Relaxed structures: P213 PtAl(100) on Fm-3m Au(111)

3 cells of PtAl(100) on 10 of Au(111), with [010] along [1-21]; the film is strained by +3.4% and −0.5% in the plane and −1.1% along its normal. The learned potential PET-MAD placed the film on the substrate, for up to three pairs of terminations. DFT then relaxed up to 6 Å on each side of the interface, with the rest of the substrate held and the rest of the film rigid, and the same atoms of each slab alone.

The interface (30 Al, 50 Au and 30 Pt atoms), relaxed in r2SCAN+rVV10:
110
Lattice="0 5.0357 0 -14.5368 0 0 0 0 35.84" pbc="T T F"
Au -14.535 1.676 6.904
Au -11.628 1.676 6.904
Au -8.721 1.676 6.904
Au -5.813 1.676 6.904
Au -2.906 1.676 6.904
Au -13.082 4.194 6.904
Au -10.174 4.194 6.904
Au -7.267 4.194 6.904
Au -4.36 4.194 6.904
Au -1.452 4.194 6.904
Au -13.083 2.514 9.332
Au -10.176 2.514 9.332
Au -7.268 2.514 9.332
Au -4.361 2.514 9.332
Au -1.454 2.514 9.332
Au -11.629 5.032 9.332
Au -8.722 5.032 9.332
Au -5.814 5.032 9.332
Au -2.907 5.032 9.332
Au 0 5.032 9.332
Au -13.083 0.839 11.703
Au -10.176 0.839 11.703
Au -7.268 0.839 11.703
Au -4.361 0.839 11.703
Au -1.454 0.839 11.703
Au -11.629 3.357 11.703
Au -8.722 3.357 11.703
Au -5.815 3.357 11.703
Au -2.907 3.357 11.703
Au 0 3.357 11.703
Au -11.631 1.73 14.029
Au -5.781 1.681 14.041
Au -2.936 1.693 14.045
Au -10.127 4.19 14.043
Au -14.493 1.644 14.085
Au -8.739 1.633 14.107
Au -13.122 4.173 14.123
Au -7.283 4.2 14.065
Au -4.333 4.151 14.092
Au -1.448 4.252 14.079
Au -5.779 0.006 16.335
Au -11.57 0.089 16.254
Au -7.253 2.454 16.325
Au -1.425 2.524 16.262
Au -2.947 0.173 16.45
Au -10.097 2.619 16.482
Au -13.125 2.396 16.579
Au -14.414 4.886 16.816
Au -8.738 0.036 16.882
Au -4.321 2.65 16.967
Al -10.836 1.19 18.523
Al -6.011 1.295 18.544
Al -1.17 1.263 18.538
Pt -11.719 3.693 18.596
Pt -2.021 3.744 18.619
Pt -6.853 3.778 18.642
Al -9.286 3.689 19.334
Pt -3.558 1.146 19.438
Pt -13.273 1.159 19.404
Al -14.133 3.664 19.364
Al -4.423 3.698 19.433
Pt -8.418 1.227 19.464
Pt -10.817 0.19 20.9
Pt -5.967 0.245 20.92
Pt -1.12 0.208 20.917
Al -11.738 2.687 20.904
Al -6.883 2.74 20.934
Al -2.035 2.704 20.922
Al -13.253 0.203 21.8
Al -8.413 0.214 21.813
Al -3.56 0.208 21.823
Pt -14.156 2.732 21.82
Pt -9.325 2.745 21.814
Pt -4.462 2.732 21.826
Al -10.836 1.17 23.302
Al -5.991 1.184 23.316
Al -1.141 1.174 23.309
Pt -11.739 3.684 23.307
Pt -6.893 3.701 23.316
Pt -2.047 3.689 23.313
Pt -13.243 1.164 24.208
Pt -8.397 1.164 24.208
Pt -3.552 1.164 24.208
Al -14.156 3.676 24.211
Al -9.311 3.676 24.211
Al -4.465 3.676 24.211
Pt -10.826 0.216 25.696
Pt -5.98 0.216 25.696
Pt -1.135 0.216 25.696
Al -11.747 2.719 25.707
Al -6.902 2.719 25.707
Al -2.056 2.719 25.707
Pt -14.187 2.721 26.545
Pt -9.341 2.721 26.545
Pt -4.495 2.721 26.545
Al -13.247 0.167 26.599
Al -8.401 0.167 26.599
Al -3.556 0.167 26.599
Pt -11.731 3.63 28.122
Pt -6.886 3.63 28.122
Pt -2.04 3.63 28.122
Al -10.856 1.123 28.186
Al -6.01 1.123 28.186
Al -1.164 1.123 28.186
Pt -13.301 1.151 28.871
Pt -8.456 1.151 28.871
Pt -3.61 1.151 28.871
Al -14.144 3.734 28.923
Al -9.299 3.734 28.923
Al -4.453 3.734 28.923

The strained slab of P213 PtAl(100) alone (30 Al and 30 Pt atoms), relaxed in r2SCAN+rVV10:
60
Lattice="0 5.0357 0 -14.5368 0 0 0 0 24" pbc="T T F"
Al -10.822 1.264 6.869
Al -5.976 1.264 6.869
Al -1.131 1.264 6.869
Pt -11.676 3.678 6.908
Pt -6.83 3.678 6.908
Pt -1.985 3.678 6.908
Al -14.1 3.652 7.568
Al -9.254 3.652 7.568
Al -4.409 3.652 7.568
Pt -13.244 1.121 7.661
Pt -8.399 1.121 7.66
Pt -3.553 1.121 7.661
Pt -10.788 0.216 9.212
Pt -5.942 0.216 9.212
Pt -1.097 0.216 9.212
Al -11.73 2.693 9.178
Al -6.885 2.693 9.178
Al -2.039 2.693 9.178
Al -13.229 0.197 10.046
Al -8.384 0.197 10.046
Al -3.538 0.197 10.046
Pt -14.149 2.74 10.051
Pt -9.303 2.74 10.051
Pt -4.458 2.739 10.051
Al -10.813 1.176 11.564
Al -5.967 1.176 11.564
Al -1.122 1.176 11.564
Pt -11.724 3.678 11.566
Pt -6.879 3.678 11.566
Pt -2.033 3.678 11.566
Pt -13.226 1.163 12.452
Pt -8.381 1.163 12.452
Pt -3.535 1.163 12.452
Al -14.14 3.676 12.454
Al -9.295 3.676 12.454
Al -4.449 3.676 12.454
Pt -10.81 0.216 13.939
Pt -5.964 0.216 13.939
Pt -1.118 0.216 13.939
Al -11.731 2.719 13.95
Al -6.885 2.719 13.95
Al -2.04 2.719 13.95
Al -13.231 0.167 14.842
Al -8.385 0.167 14.842
Al -3.539 0.167 14.842
Pt -14.17 2.72 14.788
Pt -9.325 2.72 14.788
Pt -4.479 2.72 14.788
Al -10.839 1.122 16.43
Al -5.994 1.122 16.43
Al -1.148 1.122 16.43
Pt -11.715 3.629 16.365
Pt -6.869 3.629 16.365
Pt -2.024 3.629 16.365
Pt -13.285 1.15 17.114
Pt -8.439 1.15 17.114
Pt -3.594 1.15 17.114
Al -14.128 3.734 17.166
Al -9.283 3.734 17.166
Al -4.437 3.734 17.166
